Relaxed crystal structures

LaRh3Ga2 (P6/mmm), relaxed in r2SCAN:
{"group": "P6/mmm", "cell": {"a": 5.654, "c": 3.79}, "sites": [["La", "1a", 0, 0, 0], ["Rh", "3g", 0.5, 0, 0.5], ["Ga", "2c", "1/3", "2/3", 0]]}

LaPd2Pt3 (P6/mmm), relaxed in r2SCAN:
{"group": "P6/mmm", "cell": {"a": 5.364, "c": 4.456}, "sites": [["La", "1a", 0, 0, 0], ["Pt", "3g", 0.5, 0, 0.5], ["Pd", "2c", "1/3", "2/3", 0]]}

LaMn2Pt3 (P6/mmm), relaxed in r2SCAN:
{"group": "P6/mmm", "cell": {"a": 5.571, "c": 4.138}, "sites": [["La", "1a", 0, 0, 0], ["Pt", "3g", 0.5, 0, 0.5], ["Mn", "2c", "1/3", "2/3", 0]]}

LaFe2Pt3 (P6/mmm), relaxed in r2SCAN:
{"group": "P6/mmm", "cell": {"a": 5.499, "c": 4.085}, "sites": [["La", "1a", 0, 0, 0], ["Pt", "3g", 0.5, 0, 0.5], ["Fe", "2c", "1/3", "2/3", 0]]}

LaPt3Ag2 (P6/mmm), relaxed in r2SCAN:
{"group": "P6/mmm", "cell": {"a": 5.492, "c": 4.458}, "sites": [["La", "1a", 0, 0, 0], ["Pt", "3g", 0.5, 0, 0.5], ["Ag", "2c", "1/3", "2/3", 0]]}

LaMn2Pt3 (Cmmm), relaxed in r2SCAN:
{"group": "Cmmm", "cell": {"a": 5.324, "b": 9.499, "c": 4.4}, "sites": [["La", "2a", 0, 0, 0], ["Pt", "4i", 0, 0.3217, 0], ["Pt", "2c", 0.5, 0, 0.5], ["Mn", "4f", 0.25, 0.25, 0.5]]}

LaPd2Be3 (P6/mmm), relaxed in r2SCAN:
{"group": "P6/mmm", "cell": {"a": 5.339, "c": 3.725}, "sites": [["La", "1a", 0, 0, 0], ["Be", "3g", 0.5, 0, 0.5], ["Pd", "2c", "1/3", "2/3", 0]]}

LaPt2Cu3 (P6/mmm), relaxed in r2SCAN:
{"group": "P6/mmm", "cell": {"a": 5.244, "c": 4.238}, "sites": [["La", "1a", 0, 0, 0], ["Cu", "3g", 0.5, 0, 0.5], ["Pt", "2c", "1/3", "2/3", 0]]}

LaPd3Pt2 (Cmmm), relaxed in r2SCAN:
{"group": "Cmmm", "cell": {"a": 5.355, "b": 9.29, "c": 4.457}, "sites": [["La", "2a", 0, 0, 0], ["Pd", "4i", 0, 0.3305, 0], ["Pd", "2c", 0.5, 0, 0.5], ["Pt", "4f", 0.25, 0.25, 0.5]]}

LaPt3Cu2 (P6/mmm), relaxed in r2SCAN:
{"group": "P6/mmm", "cell": {"a": 5.431, "c": 4.071}, "sites": [["La", "1a", 0, 0, 0], ["Pt", "3g", 0.5, 0, 0.5], ["Cu", "2c", "1/3", "2/3", 0]]}

LaPd3Pt2 (Amm2), relaxed in r2SCAN:
{"group": "Amm2", "cell": {"a": 4.429, "b": 5.387, "c": 9.318}, "sites": [["La", "2a", 0, 0, 0], ["Pt", "2a", 0, 0, 0.3364], ["Pd", "2a", 0, 0, 0.6637], ["Pt", "2b", 0.5, 0, 0.4987], ["Pd", "4e", 0.5, 0.2496, 0.248]]}

LaPd3Pt2 (P6222), relaxed in r2SCAN:
{"group": "P6_222", "cell": {"a": 5.36, "c": 13.353}, "sites": [["La", "3a", 0, 0, 0], ["Pd", "6i", 0.3351, 0.6702, 0], ["Pd", "3d", 0.5, 0, 0.5], ["Pt", "6f", 0.5, 0, 0.1675]]}

LaPd3Pt2 (Imm2), relaxed in r2SCAN:
{"group": "Imm2", "cell": {"a": 5.342, "b": 5.352, "c": 7.603}, "sites": [["La", "2a", 0, 0, 0], ["Pd", "2b", 0, 0.5, 0.7604], ["Pd", "4c", 0.2481, 0, 0.6207], ["Pt", "4d", 0, 0.2496, 0.371]]}
